Relaxed structures: Fm-3m Pt(100) on P63/mmc ScTe(10-10)

15 cells of Pt(100) on 2 of ScTe(10-10), with [011] along [1-210]; the film is strained by −1.2% and −1.4% in the plane and +2.1% along its normal. The learned potential PET-MAD placed the film on the substrate, for up to three pairs of terminations. DFT then relaxed up to 6 Å on each side of the interface, with the rest of the substrate held and the rest of the film rigid, and the same atoms of each slab alone.

The interface (Pt90Sc32Te32), relaxed in r2SCAN+rVV10:
154
Lattice="8.2443 0 0 0 13.7181 0 0 0 40.32" pbc="T T F"
Te 2.059 10.29 6.684
Te 6.181 10.29 6.684
Sc 4.118 8.648 8.035
Sc 8.24 8.648 8.035
Sc 4.118 11.931 8.045
Sc 8.24 11.931 8.045
Te 2.059 0.195 8.688
Te 6.181 0.195 8.688
Te 2.058 6.666 8.691
Te 6.18 6.666 8.691
Sc 4.118 1.539 10.234
Sc 8.24 1.539 10.234
Sc 4.119 5.322 10.235
Sc 8.241 5.322 10.235
Te 4.12 10.285 10.306
Te 8.242 10.285 10.306
Te 2.057 3.429 11.176
Te 6.179 3.429 11.176
Sc 2.06 8.367 11.178
Sc 6.182 8.367 11.178
Sc 2.06 12.211 11.171
Sc 6.182 12.211 11.171
Te 4.121 6.882 12.509
Te 8.243 6.882 12.509
Te 4.12 13.696 12.507
Te 8.242 13.696 12.507
Sc 2.061 1.636 13.62
Sc 6.183 1.636 13.62
Sc 2.061 5.223 13.62
Sc 6.183 5.223 13.62
Te 2.061 10.289 13.62
Te 6.183 10.289 13.62
Te 0 3.429 14.81
Te 4.122 3.429 14.81
Sc 0 8.495 14.81
Sc 4.122 8.495 14.81
Sc 0 12.082 14.81
Sc 4.122 12.082 14.81
Te 2.058 0.035 16.001
Te 6.187 0.035 16.001
Te 2.058 6.823 16.002
Te 6.187 6.823 16.002
Te 0.001 10.288 17.133
Sc 4.122 1.729 17.202
Sc 4.122 5.129 17.203
Te 4.123 10.288 17.193
Sc 0 1.695 17.274
Sc 0 5.162 17.275
Sc 1.965 8.497 18.278
Sc 6.281 8.497 18.277
Sc 1.965 12.078 18.276
Sc 6.28 12.078 18.275
Te 2.049 3.428 18.362
Te 6.196 3.428 18.36
Te 4.123 7.015 19.493
Te 4.123 13.562 19.491
Te 0.001 6.928 19.766
Te 0.001 13.645 19.764
Te 4.126 3.436 21.396
Sc 2.404 0.49 21.825
Sc 5.844 0.49 21.826
Sc 2.405 6.349 21.825
Sc 5.844 6.35 21.825
Te 0.002 3.422 21.986
Pt 4.125 1.933 23.525
Pt 4.125 4.916 23.539
Pt 4.125 7.658 23.475
Pt 4.125 12.905 23.477
Pt 1.386 1.986 23.703
Pt 6.864 1.986 23.704
Pt 1.385 4.858 23.705
Pt 6.865 4.858 23.706
Pt 1.348 7.621 23.702
Pt 6.903 7.621 23.703
Pt 4.125 10.281 23.723
Pt 1.347 12.939 23.703
Pt 6.903 12.939 23.703
Pt 1.369 10.28 23.77
Pt 6.882 10.28 23.77
Pt 2.769 0.685 25.648
Pt 5.481 0.684 25.648
Pt 2.77 3.421 25.673
Pt 5.48 3.421 25.673
Pt 2.768 6.16 25.652
Pt 5.482 6.16 25.652
Pt 2.765 8.9 25.712
Pt 5.485 8.9 25.712
Pt 2.765 11.662 25.712
Pt 5.485 11.662 25.712
Pt 0.003 0.655 25.757
Pt 0.003 3.421 25.779
Pt 0.003 6.188 25.758
Pt 0.003 8.931 25.79
Pt 0.003 11.629 25.791
Pt 1.39 2.046 27.722
Pt 6.86 2.046 27.722
Pt 4.125 2.052 27.683
Pt 1.39 4.795 27.723
Pt 4.125 4.79 27.683
Pt 6.86 4.795 27.723
Pt 1.393 7.531 27.712
Pt 4.125 7.523 27.687
Pt 6.858 7.531 27.712
Pt 4.125 10.281 27.709
Pt 1.393 13.03 27.711
Pt 4.125 13.039 27.686
Pt 6.857 13.03 27.711
Pt 1.394 10.28 27.759
Pt 6.856 10.28 27.759
Pt 0.003 0.677 29.698
Pt 2.751 0.677 29.698
Pt 5.499 0.677 29.698
Pt 0.003 3.421 29.698
Pt 2.751 3.421 29.698
Pt 5.499 3.421 29.698
Pt 0.003 6.165 29.698
Pt 2.751 6.165 29.698
Pt 5.499 6.165 29.698
Pt 0.003 8.908 29.698
Pt 2.751 8.908 29.698
Pt 5.499 8.908 29.698
Pt 0.003 11.652 29.698
Pt 2.751 11.652 29.698
Pt 5.499 11.652 29.698
Pt 1.377 2.049 31.699
Pt 4.125 2.049 31.699
Pt 6.873 2.049 31.699
Pt 1.377 4.793 31.699
Pt 4.125 4.793 31.699
Pt 6.873 4.793 31.699
Pt 1.377 7.536 31.699
Pt 4.125 7.536 31.699
Pt 6.873 7.536 31.699
Pt 1.377 10.28 31.699
Pt 4.125 10.28 31.699
Pt 6.873 10.28 31.699
Pt 1.377 13.023 31.699
Pt 4.125 13.023 31.699
Pt 6.873 13.023 31.699
Pt 0.003 0.679 33.651
Pt 2.751 0.679 33.651
Pt 5.499 0.679 33.651
Pt 0.003 3.423 33.651
Pt 2.751 3.423 33.651
Pt 5.499 3.423 33.651
Pt 0.003 6.167 33.651
Pt 2.751 6.167 33.651
Pt 5.499 6.167 33.651
Pt 0.003 8.91 33.651
Pt 2.751 8.91 33.651
Pt 5.499 8.91 33.651
Pt 0.003 11.654 33.651
Pt 2.751 11.654 33.651
Pt 5.499 11.654 33.651

The strained slab of Fm-3m Pt(100) alone (Pt90), relaxed in r2SCAN+rVV10:
90
Lattice="8.2443 0 0 0 13.7181 0 0 0 23.04" pbc="T T F"
Pt 1.38 2.046 6.59
Pt 4.128 2.046 6.59
Pt 6.876 2.046 6.59
Pt 1.38 4.79 6.59
Pt 4.128 4.79 6.59
Pt 6.876 4.79 6.59
Pt 1.38 7.533 6.591
Pt 4.128 7.533 6.591
Pt 6.877 7.533 6.591
Pt 1.38 10.277 6.591
Pt 4.128 10.277 6.591
Pt 6.877 10.277 6.591
Pt 1.38 13.021 6.591
Pt 4.128 13.02 6.591
Pt 6.876 13.02 6.591
Pt 0.006 0.673 8.544
Pt 2.754 0.673 8.544
Pt 5.502 0.673 8.544
Pt 0.006 3.417 8.543
Pt 2.754 3.417 8.543
Pt 5.502 3.417 8.543
Pt 0.006 6.161 8.544
Pt 2.755 6.161 8.544
Pt 5.503 6.16 8.544
Pt 0.007 8.904 8.544
Pt 2.755 8.904 8.544
Pt 5.503 8.904 8.544
Pt 0.006 11.648 8.544
Pt 2.755 11.648 8.544
Pt 5.503 11.648 8.544
Pt 1.38 2.044 10.526
Pt 4.128 2.044 10.526
Pt 6.877 2.044 10.526
Pt 1.38 4.787 10.526
Pt 4.128 4.787 10.526
Pt 6.877 4.787 10.526
Pt 1.381 7.531 10.526
Pt 4.129 7.531 10.526
Pt 6.877 7.531 10.526
Pt 1.38 10.275 10.526
Pt 4.129 10.275 10.526
Pt 6.877 10.275 10.526
Pt 1.38 13.019 10.526
Pt 4.128 13.018 10.526
Pt 6.877 13.018 10.526
Pt 0.007 0.671 12.517
Pt 2.755 0.671 12.517
Pt 5.503 0.671 12.517
Pt 0.007 3.414 12.517
Pt 2.755 3.414 12.517
Pt 5.503 3.414 12.517
Pt 0.007 6.158 12.517
Pt 2.755 6.158 12.517
Pt 5.503 6.158 12.517
Pt 0.007 8.902 12.517
Pt 2.755 8.902 12.517
Pt 5.503 8.902 12.517
Pt 0.007 11.645 12.517
Pt 2.755 11.645 12.517
Pt 5.503 11.645 12.517
Pt 1.38 2.042 14.518
Pt 4.128 2.042 14.518
Pt 6.877 2.042 14.518
Pt 1.38 4.786 14.518
Pt 4.128 4.786 14.518
Pt 6.877 4.786 14.518
Pt 1.38 7.529 14.518
Pt 4.128 7.529 14.518
Pt 6.877 7.529 14.518
Pt 1.38 10.273 14.518
Pt 4.128 10.273 14.518
Pt 6.877 10.273 14.518
Pt 1.38 13.017 14.518
Pt 4.128 13.017 14.518
Pt 6.877 13.017 14.518
Pt 0.007 0.673 16.47
Pt 2.755 0.673 16.47
Pt 5.503 0.673 16.47
Pt 0.007 3.416 16.47
Pt 2.755 3.416 16.47
Pt 5.503 3.416 16.47
Pt 0.007 6.16 16.47
Pt 2.755 6.16 16.47
Pt 5.503 6.16 16.47
Pt 0.007 8.904 16.47
Pt 2.755 8.904 16.47
Pt 5.503 8.904 16.47
Pt 0.007 11.647 16.47
Pt 2.755 11.647 16.47
Pt 5.503 11.647 16.47
